Relaxed structures from a DFT study of an O vacancy in a stack of monoclinic HfO2(010) between TiN(001) electrodes with 7.5 more O per nm²

They can include metastable forms and reference structures, such as a clean host or a free molecule. Learned potentials proposed many of the starting structures, and made any amorphous part.

A periodic cell (Hf56N60O127Ti60), relaxed in HSE06:
303
Lattice="10.59 0 0 3.6134 10.0883 0 0.1705 -0.6816 30.7804" pbc="T T T"
Ti 1.557 4.316 0.073
Ti 3.875 5.963 0.063
Ti 12.758 8.515 0.064
Ti 3.327 1.804 0.194
N 10.065 4.895 0.244
N 5.943 5.562 0.249
N 8.286 7.25 0.17
N 3.601 3.876 0.325
N 12.4 6.419 0.292
N 10.716 8.963 0.294
N 9.632 0.364 0.372
N 5.3 1.471 0.387
N 1.209 2.206 0.351
N 7.536 3.147 0.374
N 4.267 8.013 0.369
N 6.585 9.697 0.373
Ti 8.306 7.271 2.118
Ti 7.694 3.059 2.215
Ti 9.434 0.55 2.294
N 7.391 0.956 2.272
Ti 1.174 2.148 2.272
N 12.113 4.309 2.279
Ti 10.039 4.759 2.296
N 8 5.19 2.314
Ti 5.995 5.582 2.33
N 3.891 5.977 2.314
Ti 12.401 6.46 2.313
N 12.734 8.497 2.338
Ti 10.626 8.924 2.259
N 0.923 0.11 2.393
Ti 5.358 1.4 2.393
N 3.249 1.801 2.365
N 9.743 2.621 2.403
N 5.623 3.503 2.409
Ti 3.586 3.929 2.398
N 10.349 6.87 2.377
N 6.301 7.636 2.388
Ti 4.25 8.046 2.397
N 8.642 9.315 2.394
Ti 6.606 9.699 2.356
Ti 12.071 4.358 4.413
Ti 12.746 8.483 4.446
N 6.588 9.764 4.445
Ti 0.93 0.058 4.49
N 9.445 0.513 4.456
Ti 7.352 0.993 4.506
N 5.324 1.358 4.456
Ti 3.295 1.742 4.5
N 1.204 2.22 4.454
Ti 9.747 2.709 4.458
N 7.704 3.068 4.478
Ti 5.671 3.426 4.5
N 3.592 3.886 4.489
N 10.049 4.745 4.45
Ti 8.041 5.131 4.454
N 5.954 5.568 4.468
Ti 3.864 6.029 4.474
N 12.411 6.425 4.46
Ti 10.371 6.784 4.456
N 8.327 7.239 4.502
Ti 6.28 7.707 4.526
N 4.208 8.105 4.468
N 10.697 8.946 4.462
Ti 8.636 9.359 4.511
Ti 5.409 1.39 6.508
N 12.115 4.33 6.522
Ti 4.16 8.059 6.537
N 12.725 8.536 6.511
Ti 6.58 9.724 6.505
N 0.898 0.127 6.567
Ti 9.427 0.551 6.594
N 7.412 0.946 6.631
N 3.273 1.792 6.587
N 9.759 2.644 6.617
N 5.649 3.474 6.621
Ti 3.517 3.962 6.625
Ti 10.076 4.75 6.582
N 7.999 5.175 6.564
Ti 5.973 5.542 6.6
N 10.358 6.852 6.62
N 6.278 7.65 6.65
Ti 10.714 8.861 6.617
N 8.651 9.306 6.608
Ti 1.172 2.31 6.678
Ti 7.733 3.102 6.68
N 3.884 5.987 6.657
Ti 12.409 6.427 6.681
Ti 8.33 7.183 6.69
N 1.239 2.205 8.543
N 9.431 0.436 8.613
N 5.377 1.313 8.649
N 7.691 3.055 8.627
N 12.455 6.692 8.608
N 4.186 8.113 8.632
N 10.702 8.971 8.606
N 6.595 9.75 8.603
Ti 3.356 1.599 8.658
N 3.601 3.878 8.658
N 9.922 4.79 8.714
N 5.931 5.589 8.652
N 8.26 7.224 8.692
Ti 0.861 0.14 8.767
Ti 7.434 0.883 8.827
Ti 5.645 3.333 8.927
Ti 3.958 6.087 8.851
Ti 6.237 7.813 8.865
Ti 8.65 9.336 8.91
Ti 9.798 2.987 9.185
Ti 10.567 6.679 9.311
Ti 12.735 8.546 9.293
Ti 7.873 5.327 9.397
Ti 2.107 3.68 10.042
O 0.875 0.319 10.495
O 3.026 1.806 10.464
O 7.68 0.696 10.748
O 11.051 3.081 10.742
O 5.595 3.233 10.689
O 11.793 5.425 10.663
O 11.297 7.826 10.74
O 8.721 9.24 10.716
O 3.956 6.092 10.76
O 9.211 6.194 10.834
O 6.167 8.007 10.821
O 8.742 3.417 10.867
O 6.888 5.439 10.996
O 13.558 8.464 11.027
O 3.064 3.925 11.532
Hf 10.203 4.673 11.837
Hf 5.019 4.725 11.903
Hf 4.79 9.109 11.912
Hf 10.316 9.261 11.896
Hf 12.836 6.779 12.037
Hf 7.498 6.975 12.188
Hf 8.292 1.995 12.322
Hf 3.059 2.014 12.454
O 1.521 0.755 12.993
O 6.773 0.791 13.098
O 11.317 5.828 13.127
O 6.045 5.916 13.226
O 8.996 8.233 13.241
O 9.79 3.245 13.34
O 11.638 8.301 13.331
O 4.551 3.281 13.421
O 8.713 5.689 13.431
O 3.677 8.216 13.418
O 6.335 8.359 13.408
O 9.415 0.762 13.533
O 7.197 3.212 13.483
O 3.43 5.719 13.484
O 4.155 0.791 13.636
O 1.889 3.15 13.637
Hf 11.03 1.893 14.408
Hf 10.227 6.956 14.411
Hf 5.766 1.938 14.455
Hf 4.916 6.979 14.524
Hf 12.885 9.203 14.817
Hf 3.125 4.186 14.921
Hf 8.422 4.177 14.876
Hf 7.593 9.247 14.864
O 0.372 0.185 15.546
O 5.669 0.204 15.589
O 10.083 5.272 15.599
O 4.775 5.287 15.67
O 8.795 7.838 15.938
O 11.452 7.863 15.892
O 1.66 2.797 16.04
O 4.332 2.808 16.005
O 6.979 2.821 15.982
O 9.621 2.793 15.957
O 3.493 7.852 16.016
O 6.157 7.877 15.959
O 3.021 0.231 16.309
O 8.331 0.22 16.289
O 2.138 5.298 16.29
O 7.448 5.295 16.276
Hf 11.048 4.196 17.033
Hf 10.243 9.24 17.015
Hf 4.927 9.257 17.043
Hf 5.773 4.2 17.06
Hf 3.052 1.939 17.479
Hf 8.362 1.916 17.464
Hf 7.535 6.979 17.465
Hf 12.82 6.975 17.484
O 1.351 0.868 18.172
O 6.656 0.865 18.154
O 5.848 5.913 18.197
O 11.121 5.915 18.18
O 4.499 3.318 18.527
O 9.787 3.306 18.501
O 3.671 8.361 18.538
O 8.965 8.354 18.495
O 1.847 3.321 18.626
O 7.15 3.31 18.603
O 6.321 8.365 18.586
O 11.616 8.362 18.58
O 9.294 0.866 18.949
O 3.183 5.913 18.931
O 8.477 5.911 18.926
O 4.001 0.873 18.953
Hf 5.719 1.926 19.632
Hf 11.006 1.934 19.641
Hf 4.892 6.981 19.636
Hf 10.179 6.98 19.63
Hf 3.127 4.2 20.077
Hf 8.417 4.201 20.07
Hf 7.59 9.244 20.065
Hf 12.889 9.241 20.076
O 0.401 0.211 20.759
O 5.701 0.207 20.751
O 4.83 5.276 20.79
O 10.127 5.269 20.777
O 1.69 2.811 21.134
O 6.983 2.816 21.125
O 6.16 7.857 21.108
O 11.456 7.856 21.111
O 4.341 2.814 21.18
O 9.631 2.812 21.167
O 3.518 7.869 21.219
O 8.81 7.866 21.185
O 2.182 5.267 21.529
O 7.471 5.269 21.522
O 3.048 0.209 21.551
O 8.343 0.21 21.555
Hf 5.777 4.205 22.227
Hf 11.068 4.198 22.22
Hf 4.948 9.244 22.248
Hf 10.242 9.248 22.242
Hf 3.07 1.925 22.661
Hf 8.361 1.921 22.671
Hf 7.549 6.994 22.662
Hf 12.843 6.98 22.677
O 1.348 0.868 23.376
O 6.638 0.87 23.387
O 11.191 5.865 23.442
O 5.893 5.879 23.463
O 4.503 3.327 23.692
O 9.794 3.319 23.676
O 6.346 8.377 23.726
O 8.986 8.373 23.731
O 1.842 3.297 23.775
O 7.131 3.299 23.774
O 3.691 8.376 23.784
O 11.634 8.361 23.755
O 8.58 5.903 24.03
O 3.268 5.908 24.07
O 3.994 0.901 24.162
O 9.269 0.879 24.166
Hf 10.987 1.938 24.841
Hf 4.92 7.008 24.844
Hf 10.218 6.988 24.818
Hf 5.694 1.952 24.865
Hf 3.073 4.206 25.183
Hf 8.352 4.24 25.179
Hf 7.558 9.284 25.305
Hf 12.87 9.253 25.329
O 5.592 0.289 26.104
O 10.866 0.3 26.052
O 11.498 7.88 26.246
O 6.15 7.991 26.199
O 6.914 2.859 26.345
O 9.558 2.938 26.254
O 4.318 2.989 26.297
O 4.516 5.529 26.299
O 9.839 5.477 26.275
O 8.843 7.922 26.31
O 1.64 2.778 26.354
O 12.491 5.226 26.437
O 7.227 5.323 26.427
O 3.556 7.948 26.475
O 2.92 0.35 26.716
O 8.179 0.262 26.754
Hf 10.267 9.101 27.356
Hf 5.019 9.249 27.364
Hf 11.004 4.139 27.55
Hf 5.729 4.399 27.605
Hf 8.311 2.072 27.714
Hf 3.181 2.117 27.826
Hf 2.815 6.448 27.76
Hf 8.322 6.491 27.754
O 10.038 2.598 28.645
O 4.935 2.834 28.748
O 11.663 5.694 28.676
O 6.607 5.931 28.716
O 9.949 7.479 28.774
O 1.929 3.294 28.942
O 7.275 3.43 28.938
O 9.261 5.039 28.882
O 4.049 5.365 28.928
O 7.679 8.135 28.9
O 0.645 0.267 28.969
O 6.295 -0.177 29.147
O 12.995 7.912 29.08
O 5.274 8.159 29.075
O 3.305 0.781 29.256
O 8.499 0.832 29.322
Ti 10.278 1.341 30.02
Ti 10.586 6.095 30.169
Ti 8.837 8.585 30.195
Ti 6.409 6.974 30.287
Ti 5.748 2.923 30.512
Ti 8.267 4.354 30.463
Ti 4.873 9.219 30.585
Ti 7.391 0.319 30.728

A periodic cell (Hf56N60O127Ti60), relaxed in HSE06:
303
Lattice="10.59 0 0 3.6134 10.0883 0 0.1705 -0.6816 30.7804" pbc="T T T"
Ti 1.632 4.257 0.059
Ti 3.914 5.942 0.086
Ti 12.736 8.457 0.079
Ti 3.287 1.745 0.197
N 10.098 4.876 0.248
N 8.293 7.266 0.185
N 1.227 2.155 0.348
N 3.593 3.851 0.323
N 5.982 5.509 0.257
N 12.436 6.385 0.292
N 10.726 8.863 0.289
N 9.612 0.355 0.366
N 5.307 1.424 0.382
N 7.551 3.112 0.371
N 4.283 7.983 0.376
N 6.558 9.701 0.383
Ti 10.004 4.738 2.111
Ti 8.337 7.241 2.105
N 7.402 0.916 2.246
Ti 9.469 0.496 2.269
Ti 5.35 1.309 2.33
Ti 1.171 2.203 2.346
Ti 7.678 2.99 2.296
N 12.097 4.285 2.282
N 8.029 5.158 2.319
Ti 5.993 5.582 2.336
N 3.913 5.944 2.312
N 12.76 8.466 2.346
Ti 10.682 8.931 2.301
N 0.931 0.05 2.397
N 3.274 1.755 2.37
N 9.753 2.608 2.404
N 5.636 3.448 2.404
Ti 3.666 3.867 2.415
Ti 12.425 6.349 2.353
N 10.356 6.791 2.417
N 6.31 7.613 2.398
Ti 4.231 8.028 2.393
N 8.64 9.308 2.389
Ti 6.606 9.659 2.36
Ti 12.059 4.275 4.432
Ti 0.901 0.092 4.485
N 9.444 0.488 4.465
Ti 7.394 0.909 4.475
N 5.345 1.332 4.485
Ti 3.302 1.724 4.466
N 1.218 2.169 4.462
Ti 9.721 2.638 4.457
N 7.708 3.04 4.487
Ti 5.691 3.436 4.494
N 3.58 3.851 4.47
N 10.066 4.698 4.457
Ti 8.047 5.116 4.491
N 5.986 5.521 4.476
Ti 3.907 5.956 4.478
N 12.417 6.388 4.477
Ti 10.356 6.796 4.463
N 8.337 7.212 4.494
Ti 6.344 7.634 4.52
N 4.234 8.057 4.482
Ti 12.713 8.472 4.457
N 10.695 8.87 4.465
Ti 8.679 9.271 4.493
N 6.595 9.74 4.489
N 8.046 5.124 6.543
Ti 4.147 8.045 6.54
N 12.769 8.463 6.545
N 8.65 9.298 6.548
N 0.926 0.066 6.581
Ti 9.438 0.512 6.624
N 3.27 1.769 6.556
Ti 1.207 2.249 6.587
N 9.763 2.6 6.562
N 5.644 3.442 6.606
Ti 3.585 3.878 6.557
N 12.094 4.295 6.557
Ti 5.981 5.561 6.602
N 3.9 5.964 6.643
Ti 12.411 6.328 6.615
N 10.372 6.753 6.639
Ti 6.643 9.705 6.607
N 7.388 0.903 6.703
Ti 5.322 1.32 6.685
Ti 7.718 2.977 6.652
N 6.306 7.625 6.667
Ti 10.727 8.917 6.652
Ti 10.064 4.67 6.849
Ti 8.397 7.18 6.849
N 9.482 0.406 8.57
N 5.188 1.452 8.588
N 1.264 2.196 8.563
N 3.534 3.918 8.574
N 4.218 8.06 8.626
N 10.865 8.795 8.579
N 6.585 9.758 8.604
N 7.674 3.048 8.659
N 5.966 5.524 8.661
N 12.426 6.414 8.689
N 8.297 7.079 8.72
Ti 0.914 0.087 8.756
N 10.108 4.636 8.759
Ti 5.664 3.449 8.873
Ti 3.894 5.961 8.852
Ti 6.18 7.655 8.901
Ti 7.476 0.775 8.992
Ti 3.16 1.968 9.125
Ti 12.862 8.396 9.214
Ti 10.468 6.918 9.262
Ti 12.135 4.148 9.435
Ti 9.63 2.64 9.501
Ti 7.988 5.155 9.57
Ti 8.28 9.825 9.737
O 6.4 0.267 10.42
O 1.036 0.367 10.498
O 8.58 1.309 10.569
O 2.7 3.035 10.639
O 5.551 3.323 10.638
O 3.728 0.859 10.76
O 10.869 3.092 10.771
O 3.903 5.873 10.805
O 9.327 6.183 10.812
O 11.302 7.818 10.818
O 6.039 7.933 10.786
O 8.613 3.739 10.955
O 11.955 5.285 10.964
O 6.914 5.525 11.05
O 13.641 8.403 10.99
O 8.476 8.647 11.214
Hf 10.255 4.727 11.938
Hf 4.807 9.109 11.907
Hf 5.155 4.784 11.954
Hf 12.865 6.788 12.076
Hf 10.247 9.131 12.056
Hf 7.607 7.059 12.205
Hf 2.983 1.962 12.357
Hf 8.315 2.107 12.374
O 1.486 0.766 13.034
O 6.794 0.86 12.986
O 4.438 3.267 13.247
O 11.354 5.897 13.262
O 6.08 5.978 13.291
O 9.746 3.301 13.402
O 3.469 5.683 13.422
O 3.677 8.224 13.434
O 6.404 8.424 13.385
O 11.608 8.37 13.431
O 1.844 3.222 13.517
O 7.094 3.328 13.482
O 8.734 5.764 13.469
O 9.39 0.827 13.608
O 4.13 0.81 13.651
Hf 11.024 1.93 14.415
Hf 5.719 1.963 14.39
Hf 4.921 6.999 14.545
Hf 10.224 6.994 14.496
Hf 3.07 4.201 14.875
Hf 8.375 4.228 14.908
Hf 7.58 9.292 14.893
Hf 12.889 9.253 14.863
O 0.382 0.224 15.568
O 5.695 0.246 15.556
O 4.719 5.303 15.657
O 10.006 5.307 15.682
O 4.3 2.832 15.937
O 1.648 2.831 15.993
O 6.95 2.848 15.969
O 9.597 2.827 15.978
O 3.485 7.883 16.037
O 6.139 7.914 15.96
O 8.778 7.888 15.972
O 11.449 7.9 15.962
O 8.328 0.251 16.326
O 7.385 5.345 16.273
O 12.693 5.324 16.262
O 3.025 0.254 16.352
Hf 5.739 4.224 17.042
Hf 11.027 4.219 17.045
Hf 10.226 9.282 17.033
Hf 4.912 9.282 17.065
Hf 3.039 1.972 17.476
Hf 8.342 1.956 17.474
Hf 7.513 7.009 17.484
Hf 12.799 6.997 17.49
O 1.333 0.908 18.169
O 6.63 0.902 18.16
O 5.818 5.939 18.194
O 11.115 5.929 18.201
O 4.475 3.336 18.5
O 9.768 3.334 18.518
O 8.949 8.384 18.514
O 1.83 3.347 18.615
O 7.124 3.347 18.602
O 3.653 8.384 18.552
O 6.302 8.39 18.594
O 11.596 8.386 18.6
O 3.168 5.93 18.934
O 8.458 5.935 18.929
O 3.975 0.906 18.961
O 9.27 0.895 18.961
Hf 5.696 1.955 19.638
Hf 10.985 1.955 19.648
Hf 4.871 6.999 19.644
Hf 10.164 7.003 19.64
Hf 3.104 4.223 20.08
Hf 8.398 4.222 20.076
Hf 7.576 9.271 20.073
Hf 12.87 9.264 20.084
O 0.388 0.23 20.762
O 5.685 0.233 20.755
O 4.811 5.291 20.791
O 10.104 5.291 20.788
O 1.672 2.832 21.132
O 6.966 2.836 21.127
O 6.144 7.875 21.112
O 11.439 7.873 21.122
O 4.321 2.836 21.176
O 9.612 2.833 21.175
O 3.5 7.887 21.226
O 8.793 7.89 21.194
O 7.45 5.29 21.525
O 12.752 5.285 21.53
O 3.032 0.226 21.557
O 8.325 0.229 21.561
Hf 5.76 4.222 22.233
Hf 11.049 4.214 22.226
Hf 10.225 9.266 22.249
Hf 4.933 9.258 22.252
Hf 3.056 1.94 22.667
Hf 8.346 1.938 22.678
Hf 7.533 7.01 22.669
Hf 12.827 6.995 22.684
O 1.335 0.883 23.378
O 6.624 0.885 23.393
O 11.174 5.879 23.448
O 5.875 5.894 23.466
O 4.488 3.338 23.693
O 9.78 3.332 23.682
O 6.328 8.39 23.73
O 8.971 8.387 23.738
O 1.827 3.312 23.775
O 7.115 3.317 23.775
O 3.676 8.387 23.789
O 11.618 8.376 23.756
O 8.559 5.916 24.039
O 3.25 5.919 24.076
O 3.979 0.912 24.164
O 9.257 0.889 24.166
Hf 10.975 1.948 24.844
Hf 10.2 7 24.824
Hf 5.681 1.963 24.871
Hf 4.904 7.017 24.852
Hf 3.059 4.214 25.189
Hf 8.335 4.25 25.189
Hf 7.543 9.289 25.309
Hf 12.856 9.26 25.329
O 5.571 0.301 26.113
O 10.849 0.309 26.055
O 11.479 7.893 26.241
O 6.134 7.996 26.205
O 1.634 2.788 26.349
O 6.915 2.857 26.342
O 9.554 2.948 26.254
O 4.312 2.999 26.299
O 4.507 5.535 26.307
O 9.828 5.484 26.281
O 8.824 7.928 26.319
O 12.484 5.236 26.445
O 7.215 5.324 26.445
O 3.541 7.951 26.482
O 8.165 0.269 26.742
O 2.897 0.352 26.708
Hf 10.256 9.111 27.354
Hf 4.999 9.255 27.369
Hf 10.994 4.147 27.55
Hf 5.715 4.403 27.625
Hf 8.322 2.068 27.707
Hf 3.182 2.104 27.82
Hf 2.83 6.435 27.775
Hf 8.323 6.488 27.771
O 10.049 2.607 28.644
O 4.932 2.812 28.745
O 11.664 5.688 28.685
O 6.616 5.925 28.743
O 9.958 7.48 28.768
O 1.94 3.286 28.936
O 7.266 3.405 28.924
O 9.246 5.036 28.903
O 4.073 5.344 28.93
O 7.697 8.12 28.945
O 0.637 0.268 28.97
O 13.021 7.892 29.095
O 5.284 8.171 29.084
O 6.343 -0.179 29.155
O 3.321 0.764 29.243
O 8.536 0.824 29.303
Ti 10.291 1.363 30.029
Ti 10.579 6.083 30.163
Ti 8.915 8.581 30.217
Ti 6.442 7.031 30.28
Ti 5.72 2.84 30.516
Ti 8.129 4.302 30.465
Ti 4.845 9.229 30.596
Ti 7.458 0.35 30.741
